Relaxed structures: amorphous SiO2/HfO2 with an oxide layer of 75% Pm and 25% Sr

Each slab has the added oxide between SiO2 below and HfO2 above. Learned potentials melted, quenched and relaxed it. DFT then relaxed only its middle, for up to 12 steps.

A slab (Hf24O107Pm6Si24Sr2), relaxed in r2SCAN:
163
Lattice="10.5 0 0 0 10.5 0 0 0 29" pbc="T T F"
O 8.038 7.598 5.139
O 1.297 8.131 5.225
O 9.515 9.741 5.162
O 1.614 5.299 5.342
O 1.598 0.231 5.389
O 8.597 4.931 5.525
O 2.584 2.646 5.639
O 6.602 9.758 5.618
Si 0.568 9.525 5.722
Si 8.099 9.102 5.769
O 4.185 0.449 6.1
O 0.085 3.268 6.137
Si 1.607 3.85 6.147
Si 8.619 6.443 6.103
Si 1.216 6.733 6.066
Si 2.69 1.112 6.222
O 10.165 6.702 6.505
Si 9.147 3.828 6.601
O 7.977 2.748 6.766
Si 5.559 10.349 6.758
O 0.426 9.484 7.349
O 2.138 6.81 7.401
O 8.351 9.051 7.381
O 6.371 1.012 7.505
O 7.773 6.522 7.476
O 2.039 4.202 7.665
O 2.243 1.185 7.791
O 9.152 0.88 7.966
Si 7.746 1.691 7.962
O 5.19 9.317 7.99
O 9.245 4.48 8.109
Si 9.56 9.828 8.136
Si 2.451 5.575 8.413
O 4.408 2.944 8.536
O 6.657 4.666 8.736
Si 8.066 5.465 8.656
O 4.051 5.562 8.659
Si 3.223 1.86 8.952
Si 5.084 4.337 9.157
Si 4.932 9.8 9.513
O 3.944 0.569 9.605
O 7.533 2.052 9.554
O 9.678 9.473 9.702
O 1.705 5.721 9.813
O 2.26 2.535 10.048
O 8.277 6.322 9.983
O 4.319 8.502 10.201
O 6.3 10.296 10.258
Si 7.131 1.074 10.799
O 5.137 4.06 10.774
Si 9.407 9.566 11.305
Si 2.035 5.837 11.405
Si 7.711 6.853 11.415
O 8.421 0.408 11.574
O 6.082 7.166 11.618
Si 2.32 2.682 11.668
O 3.476 6.513 11.667
Si 4.492 7.801 11.654
O 8.479 8.269 11.734
O 6.396 1.973 11.952
O 2.109 4.281 11.995
Si 5.181 3.138 12.146
O 0.718 6.376 12.094
O 3.809 2.22 12.157
O 0.154 9.541 12.278
O 1.19 1.912 12.447
O 8.192 5.748 12.46
Pm 10.062 4.116 12.647
O 4.128 8.817 12.815
O 5.279 3.947 13.499
Pm 2.18 10.305 13.5
Pm 10.144 7.487 13.793
O 8.983 2.687 13.922
Sr 6.304 6.224 14.068
Pm 7.801 0.886 14.285
O 10.116 5.208 14.452
O 1.543 8.398 14.552
O 8.148 7.488 14.912
O 4.274 6.326 15.106
O 9.202 9.773 15.107
O 2.185 1.237 15.305
O 3.699 9.701 15.481
Pm 3.564 4.246 15.572
Hf 3.02 7.69 15.66
Pm 8.643 4.08 15.783
O 7.239 2.215 15.924
Si 8.14 8.78 15.857
O 6.752 9.636 15.95
O 4.379 2.034 16.073
O 1.899 5.996 16.067
Si 3.473 0.635 16.234
O 6.986 5.444 16.219
Sr 0.912 2.162 17.446
Hf 5.997 2.191 17.462
O 4.94 4.115 17.485
O 10.152 4.308 17.53
O 8.206 8.347 17.478
O 4.92 0.316 17.559
O 10.267 0.147 17.731
O 2.526 0.341 17.653
O 2.396 4.033 17.686
O 2.763 7.91 17.691
O 0.139 7.546 17.764
Hf 1.144 5.725 17.93
O 5.502 7.49 17.909
Hf 6.287 5.565 18.044
Hf 6.352 9.386 18.067
Hf 1.104 9.244 18.241
O 7.403 3.697 18.287
O 7.305 0.79 18.386
Hf 9.03 0.364 19.287
Hf 3.738 0.555 19.35
O 4.915 2.269 19.339
Hf 3.654 3.934 19.263
Hf 9.059 4.163 19.306
Hf 3.933 7.514 19.34
Hf 9.1 7.556 19.275
O 9.632 2.265 19.463
O 4.837 5.645 19.563
O 10.198 5.826 19.573
O 2.35 5.857 19.627
O 7.657 5.938 19.586
O 4.906 9.328 19.607
O 2.375 2.226 19.764
O 7.626 9.154 19.771
O 10.229 9.173 19.764
O 2.366 9.327 19.812
O 3.467 0.524 21.412
O 8.718 0.524 21.416
O 3.465 4.024 21.414
O 8.717 4.024 21.418
O 3.468 7.524 21.411
O 8.719 7.523 21.417
O 0.939 0.524 21.605
O 6.19 0.524 21.609
O 0.938 4.025 21.609
O 6.188 4.022 21.608
O 0.939 7.525 21.608
O 6.192 7.523 21.608
Hf 2.054 2.275 21.896
Hf 7.305 2.274 21.901
Hf 2.053 5.776 21.895
Hf 7.304 5.772 21.899
Hf 2.055 9.274 21.893
Hf 7.306 9.274 21.898
Hf 4.718 0.522 22.998
Hf 9.97 0.523 23
Hf 4.717 4.022 22.999
Hf 9.968 4.023 23.002
Hf 4.718 7.523 22.995
Hf 9.969 7.524 23.001
O 0.616 2.272 23.422
O 3.422 2.276 23.37
O 5.864 2.273 23.425
O 8.674 2.276 23.376
O 0.615 5.774 23.423
O 3.421 5.778 23.369
O 5.863 5.772 23.421
O 8.672 5.775 23.375
O 0.616 9.274 23.421
O 3.423 9.277 23.368
O 5.864 9.272 23.421
O 8.673 9.276 23.374

A slab (Hf24O107Pm6Si24Sr2), relaxed in r2SCAN:
163
Lattice="10.5 0 0 0 10.5 0 0 0 29" pbc="T T F"
O 3.55 8.438 5.134
O 6.117 7.909 5.196
O 0.806 8.001 5.328
O 8.722 7.001 5.367
O 2.307 5.9 5.575
O 5.354 0.035 5.793
O 6.654 5.325 5.836
Si 2.321 7.546 5.756
Si 4.986 8.916 5.821
Si 7.18 6.887 5.926
O 6.625 2.439 6.198
Si 10.06 7.42 6.232
Si 6.469 0.862 6.718
O 7.717 10.283 6.662
O 0.992 3.598 6.769
Si 6.401 3.985 6.779
Si 1.484 5.181 6.824
O 0.138 6.085 6.993
O 4.889 4.062 7.348
O 9.618 8.591 7.284
O 7.299 7.582 7.412
O 2.421 7.739 7.371
O 4.834 8.659 7.427
Si 8.091 9.01 7.649
O 7.447 4.266 7.978
O 2.571 5.163 8.05
Si 1.266 2.675 8.104
O 0.709 1.144 8.216
Si 3.432 8.661 8.221
O 2.777 10.134 8.214
O 6.251 1.048 8.343
O 2.889 2.609 8.295
Si 3.678 4.028 8.415
O 7.794 9.484 9.141
Si 1.607 0.203 9.225
O 0.711 3.514 9.417
Si 7.495 4.772 9.536
O 3.706 7.983 9.629
O 0.706 9.399 9.644
Si 7.077 0.354 9.662
O 8.563 5.971 9.666
O 4.035 4.101 9.938
O 8.384 1.216 10.214
O 6.143 5.412 10.199
O 2.115 0.906 10.561
O 7.861 3.64 10.633
O 6.132 0.125 10.896
Si 0.633 3.86 10.98
Si 4.829 4.984 10.999
Si 9.259 6.297 11.087
Si 3.328 7.669 11.13
Si 0.538 8.754 11.096
O 0.042 5.33 11.199
O 9.705 7.839 11.162
Si 8.472 2.335 11.378
O 1.742 7.653 11.409
O 3.991 6.257 11.537
Sr 4.189 0.973 11.691
O 10.113 2.715 11.659
O 2.001 3.938 11.867
O 3.95 8.871 12.015
O 4.74 3.914 12.242
O 8.308 5.999 12.358
O 0.524 9.741 12.355
O 7.878 1.927 12.828
Si 3.219 3.847 12.967
Pm 0.638 1.259 13.369
O 2.989 2.328 13.507
Si 4.532 8.697 13.532
O 5.767 7.704 13.661
Si 8.434 6.259 13.973
O 4.91 10.185 14.047
Pm 7.57 9.886 14.065
O 3.393 4.822 14.227
Sr 0.629 7.973 14.157
O 8.573 7.831 14.266
O 9.975 5.653 14.399
O 3.263 8.239 14.492
O 9.698 0.113 14.615
O 7.29 5.375 14.695
O 9.79 3.028 14.807
Pm 7.519 2.96 15.085
Pm 5.069 6.13 15.268
O 2.061 0.58 15.402
Si 10.336 4.422 15.457
O 7.187 0.808 15.79
Pm 3.373 2.754 15.797
O 1.357 4.1 15.923
Hf 3.624 9.767 15.96
O 5.461 3.846 16.163
O 5.152 8.353 16.445
O 0.46 8.575 16.36
O 4.616 0.855 16.537
Pm 0.142 0.389 16.673
O 9.688 4.791 16.899
Hf 6.346 0.787 17.659
O 7.484 2.734 17.669
O 4.599 5.963 17.653
O 2.633 9.264 17.698
O 2.418 2.789 17.838
O 7.524 9.377 17.802
O 1.704 6.069 18.043
O 7.108 6.055 17.981
Hf 0.812 4.104 18.083
Hf 0.903 7.992 18.137
O 10.238 2.249 18.189
Hf 5.909 4.261 18.163
Hf 5.97 7.863 18.2
O 5.2 2.256 18.655
O 10.436 9.837 18.734
O 5.255 9.914 18.788
O 9.698 7.454 19.048
Hf 8.672 2.664 19.331
Hf 3.325 6.029 19.349
Hf 8.662 9.367 19.43
Hf 3.436 2.617 19.522
O 9.818 4.438 19.512
Hf 8.49 5.956 19.457
Hf 3.48 9.484 19.53
O 4.564 7.648 19.615
O 7.771 0.795 19.704
O 4.545 4.423 19.654
O 2.58 0.78 19.941
O 2.046 4.242 19.922
O 7.281 4.215 19.889
O 2.085 7.874 19.936
O 7.341 7.776 19.97
O 3.31 2.534 21.594
O 8.559 2.532 21.592
O 3.311 6.023 21.593
O 8.559 6.029 21.592
O 3.313 9.524 21.588
O 8.565 9.526 21.592
O 0.78 2.527 21.783
O 6.03 2.529 21.786
O 0.781 6.026 21.783
O 6.031 6.027 21.789
O 0.785 9.527 21.791
O 6.036 9.525 21.781
Hf 1.897 0.778 22.073
Hf 7.148 0.779 22.069
Hf 1.9 4.278 22.075
Hf 7.149 4.278 22.075
Hf 1.9 7.776 22.07
Hf 7.152 7.776 22.074
Hf 4.562 2.527 23.179
Hf 9.811 2.527 23.177
Hf 4.562 6.025 23.18
Hf 9.813 6.026 23.178
Hf 4.565 9.524 23.172
Hf 9.812 9.526 23.18
O 3.265 0.779 23.544
O 8.513 0.781 23.545
O 3.269 7.777 23.543
O 8.519 7.779 23.549
O 0.456 0.778 23.602
O 5.707 0.774 23.594
O 0.46 4.274 23.601
O 3.266 4.284 23.553
O 5.711 4.274 23.604
O 8.517 4.284 23.55
O 0.462 7.774 23.6
O 5.712 7.779 23.601

A slab (Hf24O107Pm6Si24Sr2), relaxed in r2SCAN:
163
Lattice="10.5 0 0 0 10.5 0 0 0 30" pbc="T T F"
O 10.174 3.996 5.473
O 0.719 6.55 5.541
O 10.313 9.225 5.634
O 7.575 3.194 5.775
O 9.475 1.37 5.865
O 2.319 4.42 5.852
O 6.128 1.006 5.951
O 4.923 3.544 6.126
Si 0.816 5 6.106
Si 9.132 2.937 6.182
Si 0.765 8.012 6.245
O 2.261 8.677 6.305
O 4.152 6.164 6.394
Si 10.264 0.127 6.518
Si 6.217 2.586 6.452
O 5.412 8.695 6.528
Si 3.755 4.588 6.625
O 3.888 0.28 6.705
O 1.303 0.606 6.734
Si 5.433 10.312 6.846
Si 2.505 10.096 7.107
Si 4.936 7.294 7.271
O 0.504 5.069 7.704
O 6.242 6.45 7.718
O 9.269 3.171 7.786
O 0.287 7.834 7.789
O 9.679 10.195 7.981
O 6.409 2.52 8.078
O 8.171 8.088 8.139
O 3.454 4.271 8.188
O 6.099 10.469 8.328
Si 9.619 8.668 8.539
Si 9.75 4.507 8.571
O 4.032 7.667 8.575
O 8.523 5.543 8.697
Si 7.463 6.754 8.71
O 2.544 9.824 8.699
Si 6.594 1.3 9.139
Si 3.833 3.279 9.58
Si 3.426 8.753 9.579
O 5.006 1.954 9.875
O 2.315 2.696 9.93
O 7.9 0.97 9.973
O 10.389 4.024 9.993
O 6.781 7.195 10.104
O 9.449 9.038 10.129
O 4.757 9.257 10.427
O 2.401 8.132 10.633
O 4.198 4.344 10.741
Si 8.474 10.15 10.849
Si 1.108 3.351 10.861
Si 6.029 8.289 11.05
O 7.092 9.502 11.361
O 1.37 10.402 11.556
O 1.81 4.461 11.821
O 0.451 2.28 11.906
Si 1.856 8.866 11.975
O 9.258 0.302 12.07
Si 3.417 4.253 12.207
O 5.519 7.622 12.346
Si 0.286 0.746 12.437
Pm 4.476 0.608 12.562
O 0.719 8.034 12.688
O 3.624 2.717 12.762
O 3.028 9.209 13.076
O 3.948 5.284 13.299
O 0.41 0.407 14.022
O 5.838 1.797 13.989
Pm 4.693 7.528 14.374
O 5.249 9.888 14.477
Pm 1.13 8.576 14.762
O 9.256 2.441 14.905
Pm 4.618 3.725 14.94
Pm 0.11 4.164 14.946
Si 5.819 0.723 15.233
O 2.245 3.836 15.243
O 5.928 5.69 15.199
O 10.356 6.479 15.256
O 9.344 8.92 15.395
Hf 9.252 0.613 15.483
O 2.796 7.376 15.589
O 7.262 0.507 15.966
Si 9.411 7.469 16.174
O 4.707 1.353 16.265
O 7.997 6.784 16.475
Si 6.526 6.106 16.649
O 10.468 0.721 17.032
Pm 2.275 5.73 16.997
Sr 2.431 2.183 17.08
O 4.004 4.236 17.159
O 5.524 7.301 17.191
O 0.505 4.081 17.307
O 10.406 7.76 17.427
O 6.561 4.842 17.645
Sr 5.36 0.508 18.532
O 3.657 9.232 18.905
Hf 10.302 0.66 19.02
Hf 5.066 4.427 18.965
O 3.638 5.996 18.982
O 9.265 2.499 19.081
O 4.191 2.558 19.137
O 1.09 6.077 19.057
Hf 4.941 7.688 19.097
O 9.015 9.501 19.058
Hf 10.392 4.31 19.176
O 9.078 5.89 19.157
O 1.483 1.735 19.346
Hf 10.336 7.761 19.452
O 0.978 9.576 19.516
O 6.346 8.933 19.618
O 6.021 6.216 19.972
O 6.747 3.864 20.19
O 6.826 0.884 20.374
O 1.419 4.09 20.533
Hf 2.848 2.503 20.61
Hf 7.784 5.725 20.642
Hf 2.623 9.305 20.625
Hf 7.841 9.625 20.639
Hf 8.008 2.426 20.668
Hf 2.44 5.919 20.655
O 1.296 7.621 20.965
O 8.856 7.677 21.041
O 3.554 0.62 21.118
O 9.321 0.695 21.099
O 3.914 4.297 21.086
O 3.873 7.67 21.069
O 9.166 4.194 21.151
O 2.696 2.44 22.765
O 7.947 2.442 22.77
O 2.687 5.926 22.768
O 7.937 5.926 22.77
O 2.694 9.43 22.767
O 7.946 9.43 22.768
O 5.221 2.435 22.963
O 10.47 2.432 22.96
O 5.213 5.934 22.969
O 10.464 5.928 22.965
O 5.216 9.431 22.964
O 10.47 9.427 22.957
Hf 4.106 0.684 23.252
Hf 9.357 0.679 23.25
Hf 4.1 4.183 23.255
Hf 9.347 4.179 23.256
Hf 4.1 7.681 23.256
Hf 9.352 7.677 23.253
Hf 1.437 2.431 24.348
Hf 1.436 9.427 24.348
Hf 6.686 9.431 24.35
Hf 6.689 2.434 24.352
Hf 1.432 5.927 24.352
Hf 6.684 5.932 24.356
O 2.728 0.683 24.716
O 7.98 0.684 24.717
O 2.724 4.18 24.726
O 7.974 4.183 24.731
O 2.724 7.679 24.723
O 7.976 7.679 24.721
O 0.289 0.677 24.775
O 5.54 0.683 24.778
O 0.282 4.178 24.782
O 5.533 4.183 24.784
O 0.285 7.68 24.78
O 5.535 7.686 24.785

A slab (Hf24O107Pm6Si24Sr2), relaxed in r2SCAN:
163
Lattice="10.5 0 0 0 10.5 0 0 0 30" pbc="T T F"
O 3.506 0.895 5.497
O 6.03 0.002 5.625
O 0.724 1.404 5.648
O 8.492 1.073 5.726
O 3.828 8.836 5.937
Si 4.524 10.298 6.161
Si 2.151 1.126 6.38
Si 9.848 1.529 6.505
O 1.508 7.546 6.498
Si 7.138 0.727 6.571
O 4.62 3.964 6.61
O 7.426 4.479 6.554
O 1.972 4.996 6.707
O 9.909 5.659 6.788
O 9.697 3.078 6.912
Si 2.565 8.672 6.981
O 6.497 2.115 7.141
O 1.912 10.171 7.102
Si 6.124 3.7 7.213
Si 0.924 6.165 7.172
O 2.488 2.455 7.276
Si 3.104 3.962 7.277
Si 8.919 4.444 7.26
O 4.598 0.019 7.799
O 9.974 0.565 7.818
O 7.571 10.186 7.754
O 3.237 8.404 8.455
Si 8.942 10.105 8.636
O 3.309 4.565 8.742
O 0.801 6.593 8.741
O 6.092 4.233 8.756
O 8.658 4.427 8.878
O 9.435 8.549 8.871
Si 4.135 9.627 9.084
Si 7.378 3.874 9.744
Si 10.339 7.488 9.691
O 5.363 8.877 9.805
O 1.506 2.829 9.969
O 8.826 0.334 10.064
Si 2.759 3.786 10.071
O 3.552 0.256 10.152
O 7.539 2.36 10.266
O 4.144 2.953 10.429
O 0.875 8.419 10.565
O 9.398 6.642 10.706
Sr 1.132 0.79 10.826
Si 7.48 0.849 11.072
Si 4.25 1.501 11.147
O 7.531 4.732 11.119
O 2.305 4.998 11.079
O 6.83 7.198 11.233
Si 6.096 8.627 11.227
O 5.798 1.119 11.413
O 7.247 9.711 11.453
Si 8.049 6.22 11.561
Si 1.065 8.405 12.177
O 3.204 1.651 12.384
O 4.982 8.613 12.395
O 8.443 1.11 12.476
O 2.405 9.208 12.532
Si 2.028 5.45 12.585
O 10.344 9.44 12.609
O 1.243 6.883 12.666
O 8.389 5.997 13.114
O 3.58 5.434 13.179
Si 9.439 0.107 13.342
Sr 9.28 3.661 13.305
Si 3.789 8.983 13.42
O 1.162 4.452 13.533
O 0.028 1.34 13.731
Pm 3.18 2.985 14.28
O 4.03 10.284 14.276
O 3.558 7.705 14.414
Si 4.056 6.167 14.621
O 8.817 9.906 14.638
O 5.611 6.004 14.93
O 10.12 7.111 15.199
Pm 7.838 6.383 15.328
Si 0.195 1.526 15.398
O 3.092 5.307 15.602
O 1.298 2.666 15.725
O 0.794 0.088 15.829
O 9.165 1.865 15.837
O 8.998 4.487 15.822
O 4.468 2.095 15.872
Pm 0.828 5.47 16.094
Hf 10.272 8.795 16.201
Pm 3.187 0.014 16.325
Pm 7.069 10.482 16.267
O 1.644 8.209 16.72
O 8.261 8.365 16.68
O 5.173 9.314 16.681
Hf 8.747 3.153 17.454
O 7.142 1.77 17.694
Pm 5.031 3.029 17.86
O 7.146 4.4 18.011
O 3.014 1.63 18.128
O 10.496 4.363 18.081
O 10.276 1.848 18.241
O 2.98 4.293 18.213
O 10.268 7.024 18.208
O 10.187 9.53 18.257
O 3.229 9.574 18.449
Hf 5.115 8.517 18.497
O 6.969 9.708 18.463
Hf 1.484 2.881 18.651
O 6.57 7.11 18.718
O 3.632 7.104 18.78
Hf 1.649 8.172 18.755
Hf 8.494 8.209 18.784
O 5.087 1.593 19.744
Hf 10.211 0.46 19.829
Hf 3.195 5.445 19.811
Hf 7.011 5.383 19.775
Hf 10.265 5.557 19.799
Hf 3.307 0.492 19.878
Hf 6.873 0.614 19.905
O 8.547 1.531 20.128
O 5.089 4.615 20.134
O 1.503 6.652 20.06
O 8.601 6.721 20.123
O 1.513 1.524 20.161
O 1.49 4.165 20.302
O 8.647 4.246 20.268
O 1.5 9.496 20.301
O 5.054 9.523 20.293
O 8.627 9.493 20.35
O 3.31 0.164 21.963
O 6.813 0.165 21.964
O 10.315 0.166 21.959
O 3.301 5.416 21.955
O 6.806 5.415 21.951
O 10.316 5.415 21.955
O 6.81 8.139 22.147
O 3.313 2.888 22.155
O 6.817 2.89 22.153
O 10.315 2.889 22.157
O 3.309 8.139 22.156
O 10.309 8.14 22.15
Hf 1.563 4.006 22.443
Hf 5.063 4.005 22.437
Hf 8.566 4.003 22.44
Hf 1.559 9.257 22.444
Hf 5.061 9.256 22.447
Hf 8.561 9.257 22.443
Hf 3.314 1.419 23.546
Hf 6.816 1.422 23.546
Hf 10.315 1.417 23.547
Hf 3.307 6.667 23.54
Hf 6.808 6.669 23.536
Hf 10.309 6.67 23.54
O 1.562 0.125 23.918
O 5.063 0.126 23.92
O 8.568 0.126 23.916
O 1.56 5.377 23.917
O 5.056 5.376 23.906
O 8.56 5.378 23.907
O 1.566 2.568 23.974
O 5.067 2.569 23.966
O 8.564 2.569 23.973
O 1.555 7.819 23.97
O 5.061 7.816 23.968
O 8.556 7.819 23.967

A slab (Hf24O107Pm6Si24Sr2), relaxed in r2SCAN:
163
Lattice="10.5 0 0 0 10.5 0 0 0 29" pbc="T T F"
O 4.682 3.587 5.107
O 3.889 1.062 5.191
O 7.399 4.626 5.219
O 5.248 6.187 5.184
O 4.439 8.883 5.281
O 2.062 2.992 5.544
O 0.279 1.008 5.623
Si 5.783 4.693 5.602
Si 3.622 2.554 5.83
O 9.86 3.636 5.795
O 8.658 9.953 5.88
O 9.553 6.292 5.953
Si 5.192 7.603 5.979
Si 4.602 10.347 5.988
Si 0.587 2.57 6.115
Si 8.778 4.847 6.119
O 6.201 0.14 6.156
O 6.732 8.081 6.256
O 0.325 8.695 6.39
Si 10.162 10.208 6.421
Si 7.301 9.563 6.658
Si 10.303 7.266 7.044
O 5.727 4.439 7.195
O 4.367 7.405 7.349
O 3.867 2.398 7.449
O 4.069 10.345 7.533
O 0.714 2.523 7.731
O 8.222 4.952 7.666
O 1.017 6.368 7.66
O 10.142 0.188 7.975
O 9.318 7.638 8.289
O 7.586 9.566 8.261
Si 6.739 4.906 8.352
Si 4.22 1.172 8.475
Si 10.347 1.604 8.742
Si 4.479 6.776 8.823
O 8.884 2.24 8.903
O 5.878 6.038 9.052
O 3.094 6.03 9.234
Si 1.476 6.327 9.244
Si 8.468 8.626 9.234
O 5.534 1.435 9.365
O 3.023 0.94 9.536
O 6.998 3.893 9.583
O 1.161 7.757 9.918
O 4.734 8.011 9.881
O 9.56 9.436 10.105
O 0.586 1.566 10.165
Si 8.194 2.984 10.161
O 0.688 5.278 10.181
O 7.463 7.821 10.21
Si 1.94 0.856 10.703
Si 6.035 8.343 10.83
Si 0.363 8.81 10.841
Si 6.086 1.06 10.869
O 6.223 9.958 10.901
O 9.292 3.754 11.03
O 7.513 1.843 11.09
O 1.513 9.879 11.157
Si 0.063 4.612 11.551
O 2.531 1.473 12.05
O 5.301 1.429 12.208
O 1.317 3.776 12.183
O 10.206 8.251 12.199
O 5.732 7.85 12.315
O 4.019 3.73 12.567
Si 2.625 2.93 12.781
O 6.48 4.718 12.794
O 10.065 5.431 12.841
Pm 4.593 6.01 13.222
Hf 5.992 2.937 13.578
Si 10.067 8.838 13.716
Sr 5.005 9.844 13.731
O 1.198 9.109 14.046
Pm 8.09 5.644 14.111
O 9.475 10.319 14.085
O 2.086 2.57 14.289
O 3.621 8.003 14.545
O 9.192 7.823 14.598
O 3.152 5.295 14.713
O 6.367 1.147 14.763
O 7.658 3.486 14.833
Pm 1.036 4.657 14.799
O 5.935 6.235 15.049
O 4.782 3.195 15.071
Si 2.115 8.116 15.092
Pm 1.337 0.719 15.282
O 1.134 6.87 15.253
Hf 8.035 0.227 15.61
O 6.71 9.17 15.631
O 3.705 0.372 15.779
O 9.566 5.013 16.02
O 9.734 1.562 16.071
Hf 3.947 4.628 16.433
O 1.837 9 16.445
Hf 5.246 1.653 16.49
Hf 6.043 7.52 16.552
Hf 8.529 3.373 16.717
Pm 9.928 7.489 16.817
O 2.123 4.105 16.93
O 7.276 1.641 17.11
O 7.755 6.876 17.254
O 8.827 9.871 17.383
O 4.917 3.297 17.545
O 4.637 6.147 17.608
O 1.475 0.699 17.72
Hf 3.271 9.968 17.73
O 4.728 8.576 17.755
Hf 10.098 0.954 18.111
O 7.627 4.343 18.148
O 1.001 6.53 18.093
O 4.505 0.895 18.215
O 9.914 2.891 18.294
Pm 1.032 4.386 18.93
Hf 7.86 6.019 19.185
O 9.617 8.005 19.245
O 2.671 8.69 19.315
Hf 4.55 7.111 19.36
O 6.621 7.824 19.369
Hf 7.911 9.416 19.384
Sr 6.053 2.747 19.544
Hf 1.071 7.56 19.748
O 6.578 0.219 19.882
O 9.582 0.192 19.854
O 6.028 5.5 19.912
O 9.729 5.46 19.884
O 2.749 5.994 19.916
O 0.997 3.994 21.493
O 4.496 3.994 21.492
O 7.991 3.996 21.495
O 1.007 9.244 21.489
O 4.508 9.244 21.493
O 8.002 9.246 21.489
O 0.999 1.273 21.683
O 4.501 1.272 21.689
O 8 1.276 21.686
O 1.001 6.523 21.687
O 4.503 6.523 21.689
O 8.002 6.523 21.688
Hf 2.75 0.159 21.973
Hf 6.251 0.159 21.976
Hf 9.749 0.161 21.968
Hf 2.751 5.41 21.973
Hf 6.25 5.408 21.977
Hf 9.75 5.41 21.975
Hf 0.997 2.745 23.076
Hf 4.497 2.747 23.078
Hf 7.997 2.746 23.079
Hf 1.004 7.997 23.075
Hf 4.505 7.997 23.079
Hf 8.004 7.997 23.076
O 2.746 4.044 23.45
O 9.742 4.041 23.449
O 2.755 9.295 23.45
O 9.753 9.292 23.442
O 2.745 1.601 23.498
O 6.249 1.599 23.503
O 9.749 1.598 23.5
O 6.24 4.041 23.453
O 6.254 6.849 23.504
O 2.752 6.853 23.498
O 9.754 6.851 23.503
O 6.256 9.293 23.452

A slab (Hf24O107Pm6Si24Sr2), relaxed in r2SCAN:
163
Lattice="10.5 0 0 0 10.5 0 0 0 29" pbc="T T F"
O 6.951 3.549 5.129
O 6.337 0.711 5.199
O 4.456 2.57 5.5
O 8.089 6.135 5.455
O 9.718 8.455 5.511
Si 6.037 2.273 5.64
O 7.079 8.586 5.681
O 1.895 8.942 5.663
O 0.237 0.528 5.806
Si 8.378 7.651 6.046
O 2.039 2.406 6.136
Si 7.242 4.876 6.101
Si 0.393 9.435 6.105
Si 6.135 9.835 6.12
O 3.613 6.975 6.19
O 4.548 9.423 6.17
O 5.799 5.492 6.495
Si 3.227 8.515 6.518
O 9.952 2.892 6.627
Si 0.662 1.818 6.712
Si 3.451 2.865 6.755
O 3.433 4.455 7.037
Si 4.321 5.8 7.061
O 6.229 2.314 7.238
O 8.01 4.345 7.446
O 8.595 7.397 7.634
O 6.647 10.227 7.617
O 0.296 9.447 7.718
Si 8.977 3.139 7.909
O 2.76 8.645 8.092
Si 6.831 1.205 8.239
O 3.767 2.085 8.172
O 0.946 1.65 8.323
O 8.358 1.677 8.341
O 4.397 6.359 8.557
Si 1.286 8.733 8.779
O 0.512 7.299 8.956
Si 9.379 7.298 9.023
O 9.973 3.596 9.187
O 6.325 1.316 9.713
Si 0.712 2.461 9.706
Si 3.619 2.71 9.684
O 8.944 5.939 9.717
O 2.078 3.262 9.912
O 8.83 8.535 9.908
O 4.513 4.061 9.995
Si 4.19 5.711 10.078
O 1.348 9.382 10.247
Si 9.276 4.612 10.528
O 2.747 6.007 10.633
O 3.778 1.467 10.686
O 7.915 3.828 10.735
O 0.048 1.783 10.982
Pm 8.021 1.535 11.125
O 5.289 6.239 11.253
Si 8.503 8.771 11.467
O 10.44 4.639 11.576
O 7.391 9.874 11.709
Si 0.932 9.293 11.815
O 9.837 9.475 12.072
O 8.271 7.352 12.195
Si 4.162 1.587 12.273
O 5.79 1.813 12.34
Sr 6.226 4.106 12.446
Pm 1.744 5.668 12.576
O 1.357 7.954 12.645
O 1.607 10.463 12.638
O 3.126 2.739 12.832
Si 5.071 6.85 12.815
O 5.035 8.416 13.024
O 4.048 0.285 13.191
O 8.351 2.748 13.155
Pm 1.062 2.073 13.282
O 3.775 6.188 13.474
O 6.443 6.299 13.643
Pm 6.269 10.282 13.721
Si 7.852 7.147 13.768
Pm 2.967 9.055 14.088
O 0.816 4.11 14.331
O 9.032 6.337 14.522
O 7.796 8.576 14.498
Si 7.928 2.47 14.674
O 6.277 2.854 14.892
O 8.112 0.895 14.962
Pm 10.165 8.657 15.389
O 1.368 10.331 15.435
Hf 10.235 5.11 15.592
O 0.969 6.801 15.576
O 5.243 0.494 15.661
O 8.653 3.563 15.663
Si 5.271 2.063 15.963
O 3.875 2.785 16.349
O 3.101 8.507 16.27
Sr 7.555 10.414 17.176
O 1.024 4.87 17.287
O 8.888 8.321 17.252
O 6.228 2.147 17.358
O 9.022 5.344 17.419
Hf 2.248 7.025 17.415
Hf 2.224 10.185 17.372
O 9.025 1.833 17.532
O 6.205 8.37 17.501
O 0.841 8.671 17.475
O 1.463 1.698 17.587
O 6.488 5.151 17.569
Hf 2.485 3.456 17.739
Hf 7.928 3.494 17.767
O 3.526 5.459 17.876
Hf 7.565 6.911 17.949
O 4.017 0.204 18.337
O 3.25 8.205 18.696
Hf 10.353 1.59 18.992
Hf 5.129 5.016 19.026
Hf 5.045 8.835 19.008
Hf 5.186 1.652 19.102
O 3.923 3.245 19.135
Hf 10.337 5.187 19.074
Hf 10.111 8.673 19.082
O 9.182 10.382 19.167
O 9.169 3.518 19.333
O 1.108 6.819 19.338
O 8.942 6.921 19.445
O 1.216 10.364 19.394
O 6.471 3.404 19.503
O 1.222 3.514 19.483
O 6.098 6.875 19.514
O 6.308 10.474 19.517
O 5.244 1.67 21.157
O 10.495 1.669 21.15
O 5.244 5.169 21.158
O 10.495 5.17 21.152
O 5.245 8.668 21.157
O 10.495 8.669 21.152
O 2.523 8.665 21.349
O 2.522 1.664 21.352
O 7.77 1.665 21.353
O 2.522 5.165 21.351
O 7.771 5.165 21.352
O 7.773 8.664 21.353
Hf 1.41 3.414 21.635
Hf 6.658 3.415 21.641
Hf 1.409 6.914 21.635
Hf 6.659 6.915 21.641
Hf 1.41 10.414 21.636
Hf 6.659 10.413 21.642
Hf 3.995 1.663 22.742
Hf 9.247 1.664 22.736
Hf 3.994 5.164 22.741
Hf 9.246 5.164 22.737
Hf 3.994 8.663 22.74
Hf 9.247 8.663 22.739
O 0.042 3.416 23.108
O 5.291 3.416 23.115
O 0.043 6.917 23.11
O 5.29 6.917 23.115
O 0.042 10.418 23.109
O 5.29 10.416 23.114
O 2.849 3.415 23.163
O 8.102 3.415 23.163
O 2.849 6.914 23.162
O 8.101 6.913 23.166
O 2.85 10.414 23.164
O 8.102 10.414 23.165
